Relaxed point defects in PdZnCl4 (C2/c)

Each is one defect in a periodic cell, named by the atoms that it adds and removes. Nearby atoms may have rearranged, and its site needn't be the most stable one. Unless it was free, the lattice is the bulk crystal's, which may come from another functional.

Li in place of one Zn atom (Cl32LiPd8Zn7, charge +1), relaxed in r2SCAN:
48
Lattice="1.1812 7.6094 -8.0977 -1.1812 7.6094 8.0977 8.42 0 8.5741" pbc="T T T"
Li 0.896 7.848 -6.069
Cl 3.196 7.387 -5.556
Cl 0.78 5.787 -4.004
Zn 0.356 7.336 -2.288
Cl 2.481 7.979 -1.609
Cl 0.183 1.68 0.005
Cl 4.735 9.616 0.037
Pd 2.428 9.549 0.104
Cl 0.114 9.509 0.177
Cl 4.788 5.587 0.443
Pd 7.093 5.69 0.429
Cl 2.354 3.366 1.818
Cl 2.435 11.109 1.836
Cl 6.998 7.357 1.986
Zn 4.592 11.818 2.223
Zn 4.42 4.21 2.299
Cl 1.75 7.253 2.467
Cl 6.573 3.493 2.683
Cl 6.657 10.97 2.703
Cl 4.042 5.639 4.101
Cl 4.223 13.207 4.071
Pd 1.92 13.321 4.094
Pd 1.731 5.758 4.262
Pd 6.582 1.94 4.42
Cl -0.561 5.878 4.44
Cl 4.275 2.002 4.489
Cl 8.823 9.294 4.526
Pd 6.535 9.41 4.456
Cl 4.225 9.534 4.483
Cl 1.824 11.794 5.87
Cl 1.765 4.162 5.959
Cl 6.49 7.833 6.151
Zn 3.915 3.425 6.31
Zn 3.91 10.943 6.309
Cl 1.338 7.832 6.474
Cl 6.065 4.163 6.658
Cl 6 11.801 6.727
Cl 3.599 9.533 8.134
Cl 8.393 5.88 8.178
Pd 1.287 9.409 8.17
Pd 6.101 5.762 8.354
Cl 3.789 5.636 8.516
Cl 8.234 13.388 8.523
Cl 6.076 7.256 10.153
Zn 8.124 8.151 10.597
Cl 7.715 9.511 12.439
Cl 5.352 7.979 14.233
Zn 7.475 7.331 14.909

Li in place of one Zn atom (Cl32LiPd8Zn7, atomic moments summing to 0.9 μB), relaxed in r2SCAN:
48
Lattice="1.1812 7.6094 -8.0977 -1.1812 7.6094 8.0977 8.42 0 8.5741" pbc="T T T"
Li 0.887 7.807 -6.073
Cl 3.186 7.361 -5.58
Cl 0.774 5.778 -3.99
Zn 0.35 7.334 -2.289
Cl 2.469 7.954 -1.591
Cl 0.16 1.682 0.038
Cl 4.748 9.585 0.033
Pd 2.439 9.538 0.113
Cl 0.123 9.511 0.189
Cl 4.79 5.616 0.416
Pd 7.097 5.717 0.402
Cl 2.344 3.404 1.819
Cl 2.446 11.113 1.83
Cl 7.008 7.344 2.014
Zn -0.295 8.141 2.023
Zn 4.426 4.234 2.258
Zn 4.584 11.844 2.262
Cl 1.756 7.258 2.467
Cl 6.562 3.498 2.69
Cl 6.664 11.011 2.701
Cl 4.051 5.637 4.08
Cl 4.223 13.232 4.1
Pd 1.916 13.335 4.121
Pd 1.74 5.747 4.245
Pd 6.571 1.925 4.408
Cl -0.554 5.869 4.437
Pd 6.564 9.428 4.426
Cl 4.262 1.977 4.491
Cl 8.853 9.295 4.487
Cl 4.247 9.551 4.469
Cl 1.824 11.754 5.859
Cl 1.783 4.167 5.954
Cl 6.509 7.873 6.137
Zn 3.915 3.395 6.311
Zn 3.916 10.938 6.311
Cl 1.316 7.871 6.485
Cl 6.049 4.166 6.664
Cl 6.009 11.756 6.751
Cl 3.585 9.548 8.149
Cl 8.38 5.873 8.182
Pd 1.269 9.427 8.194
Pd 6.086 5.743 8.375
Cl 3.776 5.637 8.535
Cl 8.239 13.385 8.511
Cl 6.074 7.26 10.149
Cl 7.705 9.511 12.431
Cl 5.357 7.955 14.215
Zn 7.476 7.33 14.906
